Relaxed structures from a DFT study of these cases:
- an O vacancy near the interface of amorphous Al2O3 on amorphous InGaZn4O7
- an O vacancy with added F near the interface of amorphous Al2O3 on amorphous InGaZn4O7

They can include metastable forms and reference structures, such as a clean host or a free molecule. Learned potentials proposed many of the starting structures, and made any amorphous part.

A periodic cell (Al52FGa11In11O154Zn44, charge +1), relaxed in r2SCAN:
273
Lattice="11 0 0 0 11 0 0 0 25.5228" pbc="T T T"
O 2.172 0.303 0.025
Zn 3.562 4.379 0.043
Al 3.612 1.337 0.058
Zn 0.547 1.313 0.206
O 5.511 3.881 0.174
O 8.549 7.739 0.187
Al 10.67 4.567 0.343
Zn 2.256 6.94 0.354
Zn 10.511 7.891 0.41
Zn 5.08 8.625 0.382
Ga 6.638 0.49 0.512
In 7.538 5.805 0.65
O 6.994 9.718 0.594
O 3.199 8.82 0.792
Zn 8.619 2.289 1.415
O 2.981 5.583 1.444
O 6.007 7.184 1.441
O 3.959 1.855 1.717
O 10.422 1.542 1.851
O 7.751 3.974 2.046
O 6.88 1.351 2.127
O 10.835 4.461 2.141
O 0.864 7.591 2.079
In 7.74 8.449 2.132
In 5.695 3.17 2.277
Zn 4.454 6.497 2.376
Zn 1.344 5.693 2.575
O 8.694 6.61 2.616
Zn 2.351 8.875 2.622
Zn 10.714 10.887 2.825
O 9.533 9.356 2.996
Ga 3.064 0.931 3.063
O 1.678 10.665 3.065
Zn 0.342 2.765 3.17
O 4.846 4.842 3.322
Zn 10.48 7.659 3.494
In 8.966 4.778 3.597
O 3.793 7.888 3.619
O 6.962 9.555 3.7
Zn 6.354 0.587 3.848
O 2.163 2.412 3.815
O 4.428 10.954 3.819
O 5.49 2.466 4.414
Zn 5.229 8.97 4.446
O 1.92 5.457 4.454
O 10.212 3.364 4.713
In 3.4 3.845 4.669
Ga 8.668 9.983 4.652
O 10.302 0.136 4.834
Zn 5.712 5.741 4.814
O 0.949 8.385 4.813
O 9.944 6.312 5.046
Zn 2.617 7.28 5.072
O 7.553 4.999 5.209
Zn 1.099 10.351 5.185
O 7.687 0.405 5.397
O 6.348 7.373 5.543
Zn 4.375 0.598 5.674
Ga 8.129 6.836 5.74
In 0.351 4.839 5.777
Zn 9.455 1.563 5.93
O 8.918 8.601 5.887
O 2.514 0.307 6.148
O 4.647 4.646 6.09
In 6.468 3.248 6.173
O 5.021 9.749 6.24
In 10.824 8.024 6.566
O 1.827 3.622 6.678
O 3.272 7.69 6.831
Zn 6.654 10.753 6.93
Zn 1.548 1.676 6.989
O 5.468 1.447 7.082
O 8.232 2.504 7.136
Zn 5.432 8.126 7.254
Zn 2.967 9.622 7.325
O 0.875 9.552 7.425
O 0.49 6.217 7.467
O 10.745 1.521 7.594
F 8.541 6.7 7.619
Zn 4.656 5.108 7.964
O 6.22 4.007 8.222
Zn 2.33 6.827 8.236
O 6.75 9.55 8.434
Zn 9.714 2.899 8.53
Ga 1.986 3.84 8.54
Zn 4.253 1.21 8.575
O 5.58 6.729 8.56
Zn 0.138 10.87 8.614
Zn 6.993 2.31 8.75
O 2.591 2.135 8.895
O 3.865 10.325 8.928
Zn 7.218 5.567 8.956
O 3.102 5.153 9.131
Zn 10.312 5.705 9.053
O 8.807 4.52 9.339
O 0.413 4.007 9.449
In 8.239 8.739 9.621
O 9.606 10.265 9.702
O 2.348 7.744 9.873
O 5.724 1.377 9.962
O 8.562 2.089 10.067
Zn 5.646 10.271 10.064
O 1.198 0.013 10.27
O 10.394 7.205 10.253
Zn 5.455 7.274 10.394
O 7.511 7.027 10.462
In 2.849 9.626 10.683
Ga 8.613 0.455 10.847
In 2.182 1.729 10.995
Ga 8.432 3.711 11.109
Ga 1.048 7.304 11.066
Zn 3.446 5.139 11.221
O 7.33 10.184 11.187
O 6.607 3.956 11.314
O 4.783 8.867 11.25
Ga 5.429 2.511 11.379
Zn 0.442 4.394 11.424
O 3.725 3.218 11.507
Zn 10.849 10.099 11.458
O 3.517 0.324 11.803
Zn 8.986 6.903 11.792
O 9.632 4.946 11.851
O 1.687 5.803 12.041
O 4.917 6.159 11.956
O 1.19 8.85 12.051
O 0.734 2.656 12.181
O 9.742 0.445 12.27
O 9.394 8.646 12.623
Zn 6.45 5.324 12.773
O 8.439 2.664 12.859
Zn 4.729 7.864 12.996
Zn 7.761 9.586 13.039
O 5.674 1.612 13.085
Ga 10.178 2.037 13.188
Al 4.154 0.534 13.405
O 7.996 6.231 13.611
Zn 10.997 8.59 13.692
Zn 9.657 5.28 13.825
O 2.998 7.539 13.87
Al 1.991 6.08 14.029
Ga 7.106 2.435 14.106
Zn 4.306 3.292 14.053
O 6.35 8.332 14.094
Zn 1.598 2.659 14.164
O 2.703 4.429 14.212
O 0.196 6.671 14.211
O 3.235 1.671 14.277
O 6.169 4.08 14.318
O 4.231 9.98 14.322
O 0.226 1.239 14.42
O 10.481 3.701 14.399
O 7.201 10.652 14.578
O 1.229 9.618 14.835
Al 2.852 8.922 14.942
Al 7.566 7.314 14.977
Al 5.787 9.765 15.255
Al 0.359 10.988 15.563
O 7.8 1.897 15.744
O 9.06 7.808 15.829
O 9.699 10.409 15.938
Al 8.122 0.187 15.963
O 4.324 5.697 15.997
O 1.79 6.004 15.966
Al 0.155 6.718 16.046
O 4.581 3.253 16.146
Al 10.745 3.758 16.119
Al 2.94 4.443 16.139
Al 5.878 4.778 16.058
O 1.482 3.243 16.248
O 6.795 6.377 16.223
O 5.325 0.159 16.543
O 10.089 5.404 16.573
O 3.183 8.415 16.587
O 6.4 8.908 16.692
O 7.385 4.151 16.972
Al 9.72 8.961 16.971
O 0.885 0.523 17.073
Al 4.823 1.784 17.093
O 0.323 8.192 17.069
O 9.836 2.848 17.25
Al 3.509 6.491 17.412
Al 1.602 1.987 17.533
Al 7.944 2.52 17.528
Al 8.54 5.357 17.543
O 7.733 0.043 17.714
Al 6.416 7.458 17.794
Al 1.917 8.65 17.831
O 3.274 1.527 17.928
O 3.047 4.729 17.922
Al 6.081 10.254 17.977
O 6.149 2.332 18.194
O 5.023 6.544 18.431
O 7.779 6.6 18.559
O 2.416 7.194 18.627
O 9.457 9.43 18.666
O 2.215 10.033 18.84
O 1.08 2.936 18.922
O 8.762 1.908 19.113
Al 10.183 3.067 19.112
O 9.167 4.575 19.094
O 5.963 8.819 19.066
Al 8.932 0.146 19.246
O 5.084 0.134 19.323
Al 3.323 0.343 19.251
Al 2.496 4.18 19.48
Al 5.731 3.09 19.716
O 3.929 3.098 20.096
O 6.447 4.684 20.051
O 1.124 5.287 20.073
Al 5.183 5.923 20.08
O 0.716 8.405 20.141
Al 9.988 8.502 20.063
Al 8.175 5.619 20.153
O 10.664 0.249 20.261
Al 2.011 6.956 20.335
Al 1.175 10.138 20.42
O 9.323 6.991 20.47
O 3.56 5.572 20.637
Al 5.027 8.64 20.567
O 7.744 10.795 20.557
O 2.438 0.423 20.791
Al 6.094 0.339 20.864
O 10.522 3.022 20.95
O 3.296 8.333 20.981
O 5.894 2.063 21.147
O 5.846 7.154 21.187
Al 0.562 4.354 21.429
Al 10.734 1.421 21.675
O 9.513 9.182 21.652
O 5.287 9.978 21.664
Al 4.242 2.623 21.843
O 8.362 5.537 22.028
O 2.178 3.75 22.053
O 1.82 6.632 22.145
Al 9.018 7.287 22.196
Al 8.391 10.474 22.232
O 0.946 10.058 22.358
O 9.224 1.116 22.528
Al 3.276 5.327 22.511
Al 2.343 0.31 22.582
O 3.953 1.141 22.776
O 4.702 4.074 22.816
Al 2.96 8.065 22.753
O 1.057 1.602 22.947
O 6.826 0.314 23.002
O 10.779 4.802 22.973
O 7.622 7.925 23.014
Al 5.962 7.212 23.082
O 4.199 6.824 23.164
Al 8.946 4.568 23.341
O 10.423 7.485 23.289
O 7.542 3.368 23.402
Al 10.606 9.306 23.372
Al 5.059 10.561 23.391
O 3.246 9.842 23.501
Al 7.891 1.649 23.554
Al 0.807 6.345 23.662
Al 1.635 3.248 23.781
O 8.951 9.936 23.904
Al 6.027 4.204 23.999
O 2.273 5.081 24.099
O 5.747 8.86 24.103
O 6.517 5.87 24.21
O 1.926 7.858 24.234
Al 7.689 8.877 24.562
O 3.009 2.721 24.773
Al 2.113 9.56 25.023
O 5.041 0.405 25.095
O 0.382 3.142 25.116
O 9.061 4.728 25.127
O 0.287 9.538 25.09
O 8.013 1.462 25.282
O 0.336 6.132 25.434

A periodic cell (Al52FGa11In11O154Zn44, charge +1), relaxed in HSE06:
273
Lattice="11 0 0 0 11 0 0 0 25.5228" pbc="T T T"
Al 3.616 1.335 0.009
Zn 3.565 4.405 0.038
O 5.574 3.983 0.148
Zn 0.555 1.344 0.189
Al 10.64 4.598 0.318
Zn 2.228 6.955 0.329
O 8.509 7.639 0.269
Zn 5.057 8.614 0.345
Zn 10.504 7.904 0.411
Ga 6.651 0.482 0.488
In 7.342 5.703 0.503
O 6.992 9.704 0.561
O 3.177 8.816 0.753
Zn 8.614 2.319 1.376
O 2.952 5.607 1.425
O 5.988 7.151 1.407
O 3.978 1.857 1.667
O 10.428 1.599 1.827
O 7.764 4.075 2.007
O 6.887 1.393 2.078
O 10.766 4.537 2.131
O 0.806 7.604 2.099
In 7.707 8.457 2.115
In 5.701 3.189 2.276
Zn 4.413 6.519 2.39
Zn 1.327 5.731 2.592
Zn 2.326 8.908 2.593
Zn 10.759 10.934 2.816
O 9.509 9.451 2.889
O 1.695 10.708 2.936
Ga 3.063 0.956 3.024
Zn 0.355 2.788 3.155
O 8.534 6.844 3.233
O 4.806 4.842 3.285
In 9.007 4.742 3.597
Zn 10.49 7.813 3.572
O 3.744 7.919 3.603
O 6.926 9.619 3.625
O 4.412 0.021 3.833
Zn 6.331 0.649 3.836
O 2.191 2.451 3.769
O 5.581 2.523 4.359
Zn 5.224 8.98 4.413
O 1.928 5.461 4.459
Ga 8.647 10.047 4.558
O 10.249 3.359 4.697
In 3.394 3.868 4.656
O 10.293 0.159 4.803
Zn 5.703 5.677 4.81
O 0.896 8.379 4.881
O 7.547 4.973 5.126
Ga 8.106 6.945 5.135
Zn 2.583 7.322 5.093
O 10.006 6.235 5.189
O 7.689 0.433 5.364
O 6.303 7.372 5.417
Zn 0.947 10.295 5.409
Zn 4.301 0.531 5.704
O 8.913 8.579 5.659
In 0.394 4.813 5.812
Zn 9.46 1.564 5.942
O 4.646 4.611 6.084
O 2.456 0.257 6.209
In 6.489 3.237 6.165
O 5.054 9.742 6.21
In 10.687 7.901 6.63
O 1.848 3.605 6.703
O 3.285 7.702 6.85
Zn 6.641 10.794 6.899
O 5.423 1.467 7.03
Zn 1.576 1.679 7.073
O 8.232 2.492 7.146
Zn 5.473 8.12 7.198
O 0.764 9.492 7.403
Zn 2.93 9.595 7.378
O 0.575 6.166 7.517
O 10.748 1.502 7.605
Zn 4.701 5.134 7.955
F 9.045 7.359 8.034
O 6.261 4.035 8.198
Zn 2.337 6.841 8.27
O 6.747 9.622 8.428
Zn 9.744 2.902 8.548
O 5.672 6.752 8.537
Zn 4.274 1.223 8.578
Ga 2.009 3.869 8.563
Zn 0.124 10.835 8.631
Zn 7.022 2.357 8.775
O 2.611 2.157 8.919
O 3.861 10.344 8.929
Zn 7.254 5.582 8.995
O 3.157 5.157 9.133
Zn 10.371 5.743 9.111
O 8.841 4.555 9.321
O 0.447 3.992 9.49
In 8.237 8.742 9.526
O 9.612 10.239 9.73
O 2.418 7.753 9.914
O 5.741 1.406 9.954
O 8.592 2.102 10.079
Zn 5.68 10.296 10.069
O 1.22 0.003 10.267
O 10.536 7.116 10.429
Zn 5.507 7.302 10.395
O 7.548 7.067 10.485
In 2.88 9.65 10.694
Ga 8.651 0.454 10.854
In 2.183 1.725 11.001
Ga 8.46 3.703 11.127
Zn 3.507 5.124 11.24
Ga 1.179 7.297 11.165
O 4.809 8.889 11.247
O 7.348 10.225 11.203
O 6.637 3.942 11.323
Ga 5.447 2.502 11.396
O 3.75 3.206 11.522
Zn 0.469 4.41 11.464
Zn 10.861 10.048 11.458
O 3.53 0.345 11.813
Zn 9.036 6.939 11.798
O 9.642 4.912 11.877
O 4.968 6.174 11.95
O 1.772 5.776 12.105
O 1.264 8.874 12.097
O 9.81 0.465 12.243
O 0.775 2.659 12.21
O 9.443 8.677 12.663
Zn 6.489 5.323 12.783
O 8.457 2.635 12.881
Zn 4.749 7.877 12.989
Zn 7.785 9.597 13.033
O 5.684 1.617 13.103
Ga 10.206 2.032 13.195
Al 4.165 0.539 13.414
O 8.025 6.246 13.621
Zn 0.044 8.589 13.724
Zn 9.684 5.291 13.84
O 3.035 7.541 13.903
Ga 7.126 2.427 14.123
Zn 4.324 3.278 14.076
Al 2.044 6.074 14.07
O 6.375 8.342 14.093
Zn 1.614 2.651 14.187
O 0.246 6.666 14.248
O 3.251 1.661 14.3
O 6.187 4.072 14.328
O 2.727 4.418 14.261
O 4.251 9.985 14.329
O 10.499 3.705 14.415
O 0.225 1.247 14.458
O 7.224 10.656 14.591
O 1.256 9.634 14.876
Al 7.577 7.321 14.983
Al 2.875 8.932 14.96
Al 5.811 9.767 15.248
Al 0.37 10.996 15.593
O 7.803 1.889 15.77
O 9.052 7.812 15.853
Al 8.13 0.182 15.984
O 4.342 5.682 16.01
O 1.84 6.018 16.011
O 9.711 10.412 15.962
Al 10.759 3.756 16.129
Al 5.893 4.774 16.06
Al 0.199 6.708 16.075
O 4.6 3.244 16.167
Al 2.974 4.42 16.163
O 6.8 6.375 16.217
O 1.493 3.247 16.273
O 5.34 0.159 16.549
O 10.113 5.408 16.587
O 3.192 8.42 16.604
O 6.394 8.902 16.687
O 7.396 4.153 16.974
Al 9.727 8.958 16.978
O 0.885 0.535 17.103
Al 4.837 1.775 17.11
O 0.33 8.191 17.079
O 9.841 2.865 17.262
Al 3.49 6.49 17.394
Al 7.951 2.529 17.535
Al 8.554 5.354 17.541
Al 1.609 1.993 17.552
O 7.736 0.021 17.728
Al 6.411 7.45 17.781
Al 1.922 8.653 17.834
O 3.281 1.52 17.936
O 3.065 4.721 17.937
Al 6.085 10.243 17.969
O 6.159 2.332 18.21
O 5.006 6.563 18.423
O 7.768 6.584 18.552
O 2.4 7.187 18.621
O 9.47 9.431 18.673
O 1.083 2.938 18.939
O 2.214 10.028 18.851
O 8.773 1.897 19.105
Al 10.184 3.064 19.113
O 9.165 4.572 19.099
O 5.973 8.816 19.058
Al 8.932 0.137 19.245
O 5.08 0.119 19.319
Al 3.322 0.337 19.254
Al 2.496 4.183 19.483
Al 5.72 3.09 19.722
O 3.919 3.091 20.091
O 6.43 4.686 20.051
O 1.12 5.281 20.073
Al 8.166 5.623 20.136
Al 5.172 5.928 20.058
Al 9.99 8.512 20.07
O 0.715 8.407 20.156
O 10.666 0.239 20.269
Al 2.005 6.951 20.324
Al 1.176 10.138 20.424
O 9.299 7.01 20.456
Al 5.02 8.645 20.54
O 3.555 5.569 20.625
O 7.75 10.793 20.564
Al 6.097 0.331 20.849
O 2.439 0.419 20.798
O 10.512 3.009 20.954
O 3.296 8.329 20.962
O 5.87 2.049 21.143
O 5.839 7.162 21.162
Al 0.561 4.337 21.418
Al 10.738 1.406 21.677
O 9.512 9.177 21.663
O 5.29 9.972 21.651
Al 4.207 2.605 21.824
O 2.177 3.745 22.042
O 8.379 5.526 21.999
O 1.816 6.628 22.125
Al 9.017 7.276 22.183
Al 8.386 10.46 22.241
O 0.935 10.072 22.369
O 9.235 1.088 22.541
Al 3.262 5.329 22.486
Al 2.332 0.313 22.593
Al 2.958 8.06 22.726
O 3.94 1.139 22.789
O 4.674 4.053 22.783
O 1.054 1.618 22.947
O 6.827 0.304 22.992
O 10.784 4.792 22.962
Al 5.945 7.224 23.028
O 7.628 7.892 23.024
O 4.19 6.821 23.136
Al 8.955 4.557 23.306
O 10.416 7.473 23.275
O 7.544 3.355 23.361
Al 10.599 9.291 23.363
Al 5.058 10.551 23.373
Al 7.889 1.639 23.53
O 3.252 9.827 23.473
Al 0.806 6.346 23.639
Al 1.639 3.272 23.777
Al 6.016 4.18 23.909
O 8.938 9.896 23.918
O 2.271 5.093 24.079
O 6.487 5.847 24.089
O 5.747 8.841 24.079
O 1.916 7.86 24.196
Al 7.686 8.827 24.571
O 3.025 2.751 24.769
Al 2.102 9.559 24.98
O 5.05 0.394 25.076
O 0.395 3.183 25.122
O 9.032 4.737 25.09
O 0.28 9.52 25.076
O 8.008 1.47 25.253
O 2.165 0.319 25.446
O 0.325 6.149 25.412

A periodic cell (Al52FGa11In11O154Zn44, charge +1), relaxed in HSE06:
273
Lattice="11 0 0 0 11 0 0 0 25.5228" pbc="T T T"
Al 3.609 1.312 0.007
Zn 3.575 4.37 0.047
Zn 0.541 1.331 0.108
O 5.564 3.949 0.145
Zn 2.277 6.877 0.239
Al 10.635 4.59 0.302
O 8.504 7.628 0.26
Zn 5.051 8.596 0.331
Zn 10.505 7.895 0.43
Ga 6.644 0.462 0.482
In 7.351 5.701 0.506
O 6.979 9.684 0.553
O 3.167 8.783 0.738
Zn 8.61 2.295 1.355
O 2.948 5.587 1.421
O 5.963 7.131 1.389
O 3.982 1.815 1.668
O 10.434 1.572 1.772
O 7.767 4.037 1.978
O 6.882 1.361 2.075
O 10.773 4.495 2.11
O 0.779 7.586 2.133
In 7.674 8.425 2.109
In 5.718 3.169 2.274
Zn 4.41 6.489 2.393
Zn 2.326 8.845 2.55
Zn 1.314 5.713 2.575
Zn 10.704 10.903 2.717
O 9.486 9.42 2.821
Ga 3.069 0.923 3.011
O 1.68 10.65 3.015
Zn 0.352 2.737 3.126
O 8.464 6.77 3.173
O 4.804 4.812 3.28
In 9.021 4.694 3.56
Zn 10.442 7.783 3.575
O 3.736 7.894 3.604
O 6.893 9.609 3.605
Zn 6.31 0.62 3.838
O 2.182 2.39 3.773
O 4.371 10.988 3.887
O 5.584 2.498 4.346
O 1.933 5.403 4.436
Zn 5.24 8.909 4.442
Ga 8.65 10.024 4.512
O 10.311 0.127 4.736
O 10.233 3.274 4.669
In 3.399 3.813 4.653
Zn 5.693 5.628 4.827
O 0.87 8.402 4.932
O 10.074 6.149 5.024
O 7.556 4.921 5.1
Ga 8.101 6.846 5.107
Zn 2.539 7.272 5.053
Zn 1.094 10.344 5.06
O 7.714 0.414 5.329
O 6.312 7.332 5.405
O 8.927 8.483 5.473
Zn 4.255 0.474 5.74
In 0.403 4.699 5.775
Zn 9.486 1.515 5.928
O 4.63 4.575 6.082
In 6.499 3.188 6.171
O 2.406 0.007 6.33
O 5.145 9.688 6.254
In 10.646 7.754 6.523
O 1.85 3.477 6.673
O 3.067 7.694 6.819
Zn 6.726 10.888 6.943
O 5.388 1.434 6.981
Zn 1.618 1.527 7.177
O 8.229 2.397 7.167
Zn 5.978 8.171 7.244
Zn 3.435 9.472 7.367
O 0.525 6.04 7.469
O 10.754 1.422 7.605
F 8.636 6.857 7.55
Zn 4.728 5.172 7.939
O 10.455 9.104 7.967
O 6.31 4.076 8.132
Zn 2.276 6.796 8.269
O 6.999 9.597 8.38
Ga 2.041 3.825 8.519
O 5.679 6.774 8.501
Zn 4.359 1.243 8.627
Zn 9.786 2.816 8.6
Zn 10.932 10.816 8.725
Zn 7.369 5.657 8.812
O 2.655 2.119 8.895
Zn 7.113 2.479 8.859
O 4.056 10.335 8.965
O 3.152 5.148 9.085
Zn 10.407 5.631 9.106
In 8.759 8.644 9.132
O 8.854 4.503 9.307
O 0.496 3.919 9.497
O 5.8 1.487 9.927
O 2.371 7.801 9.856
O 9.507 10.354 10.024
Zn 5.863 10.233 10.09
O 8.655 2.126 10.169
O 1.258 10.996 10.194
O 10.504 7.136 10.294
O 7.7 7.222 10.265
Zn 5.688 7.334 10.372
In 2.938 9.652 10.664
In 2.186 1.732 10.986
Ga 8.559 0.536 11.093
Ga 8.481 3.752 11.142
Ga 1.13 7.344 11.104
Zn 3.529 5.16 11.206
O 4.845 8.858 11.22
O 6.654 3.961 11.333
Ga 5.458 2.527 11.395
O 3.748 3.227 11.469
Zn 0.502 4.407 11.481
Zn 10.886 10.165 11.505
O 7.108 10.583 11.534
Zn 8.999 7.015 11.724
O 3.521 0.35 11.81
O 9.675 4.98 11.843
O 5.017 6.192 11.893
O 1.766 5.825 12.055
O 1.23 8.897 12.068
O 0.794 2.659 12.227
O 9.828 0.495 12.413
O 9.398 8.661 12.706
Zn 6.48 5.319 12.797
O 8.464 2.691 12.909
Zn 4.757 7.878 12.959
O 5.653 1.696 13.132
Zn 7.751 9.594 13.065
Ga 10.214 2.096 13.269
Al 4.174 0.553 13.406
O 8.008 6.268 13.598
Zn 0.024 8.618 13.712
Zn 9.695 5.369 13.803
O 3.04 7.564 13.881
Ga 7.129 2.457 14.138
Zn 4.338 3.275 14.092
Al 2.049 6.101 14.051
O 6.348 8.339 14.113
Zn 1.646 2.676 14.183
O 2.744 4.445 14.242
O 0.26 6.697 14.245
O 3.252 1.66 14.307
O 4.247 10.004 14.323
O 10.506 3.783 14.397
O 6.196 4.101 14.352
O 0.222 1.357 14.574
O 7.204 10.656 14.639
O 1.25 9.673 14.85
Al 2.868 8.958 14.938
Al 7.574 7.331 14.975
Al 5.791 9.77 15.264
Al 0.374 0.023 15.609
O 7.806 1.902 15.78
O 9.041 7.831 15.854
Al 8.129 0.193 15.997
O 4.353 5.702 16.014
O 1.853 6.034 16.003
O 9.716 10.434 15.975
Al 10.764 3.775 16.113
Al 5.9 4.792 16.07
Al 0.212 6.719 16.071
O 4.597 3.258 16.172
Al 2.98 4.442 16.158
O 6.826 6.381 16.232
O 1.501 3.275 16.276
O 5.316 0.165 16.566
O 10.12 5.429 16.591
O 3.183 8.441 16.584
O 6.356 8.903 16.705
O 7.394 4.164 16.986
Al 9.728 8.971 16.973
O 0.904 0.525 17.13
Al 4.833 1.786 17.112
O 0.333 8.208 17.067
O 9.85 2.881 17.252
Al 3.491 6.508 17.39
Al 1.608 2.007 17.543
Al 7.956 2.546 17.535
Al 8.549 5.378 17.53
O 7.726 0.014 17.736
Al 6.412 7.462 17.791
Al 1.924 8.671 17.819
O 3.278 1.541 17.943
O 3.071 4.739 17.936
Al 6.071 10.247 17.974
O 6.159 2.337 18.213
O 5.002 6.581 18.43
O 7.764 6.593 18.566
O 2.396 7.205 18.612
O 9.47 9.431 18.672
O 1.084 2.946 18.938
O 2.22 10.026 18.861
O 8.783 1.898 19.092
Al 10.187 3.073 19.101
O 9.161 4.576 19.091
O 5.981 8.827 19.078
Al 8.925 0.137 19.238
O 5.069 0.126 19.325
Al 3.312 0.349 19.251
Al 2.494 4.187 19.473
Al 5.715 3.092 19.721
O 3.913 3.095 20.097
O 6.423 4.688 20.051
O 1.118 5.286 20.064
Al 8.163 5.621 20.131
Al 5.166 5.93 20.057
Al 9.985 8.508 20.067
O 0.709 8.407 20.162
O 10.661 0.236 20.273
Al 1.997 6.956 20.314
Al 1.17 10.138 20.419
O 9.31 6.999 20.458
Al 5.013 8.645 20.542
O 3.55 5.57 20.627
O 7.747 10.802 20.564
Al 6.09 0.331 20.846
O 2.427 0.427 20.798
O 10.51 3.011 20.951
O 3.288 8.328 20.962
O 5.868 2.05 21.146
O 5.826 7.16 21.17
Al 0.554 4.345 21.409
Al 10.732 1.407 21.672
O 9.498 9.172 21.66
O 5.278 9.975 21.65
Al 4.21 2.599 21.823
O 2.161 3.751 22.05
O 8.359 5.526 21.995
O 1.806 6.622 22.121
Al 9.005 7.275 22.177
Al 8.382 10.461 22.236
O 0.929 10.065 22.372
O 9.232 1.089 22.542
Al 3.254 5.328 22.484
Al 2.327 0.305 22.585
Al 2.945 8.059 22.717
O 3.93 1.138 22.793
O 4.661 4.046 22.791
O 10.771 4.806 22.949
O 6.82 0.3 22.988
O 1.047 1.606 22.959
Al 5.934 7.217 23.03
O 7.618 7.882 23.027
O 4.174 6.821 23.145
Al 8.944 4.557 23.296
O 10.399 7.474 23.276
O 7.536 3.353 23.36
Al 10.588 9.288 23.362
Al 5.053 10.543 23.37
Al 7.879 1.636 23.523
O 3.241 9.825 23.475
Al 0.779 6.345 23.623
Al 1.637 3.27 23.771
Al 6.008 4.173 23.912
O 8.93 9.894 23.914
O 2.272 5.095 24.09
O 6.47 5.84 24.1
O 5.736 8.837 24.069
O 1.893 7.863 24.18
Al 7.685 8.817 24.567
O 3 2.73 24.783
Al 2.089 9.544 24.977
O 5.043 0.379 25.071
O 0.375 3.179 25.09
O 9.028 4.738 25.078
O 0.268 9.519 25.083
O 7.997 1.453 25.244
O 0.323 6.146 25.41
O 2.16 0.293 25.487
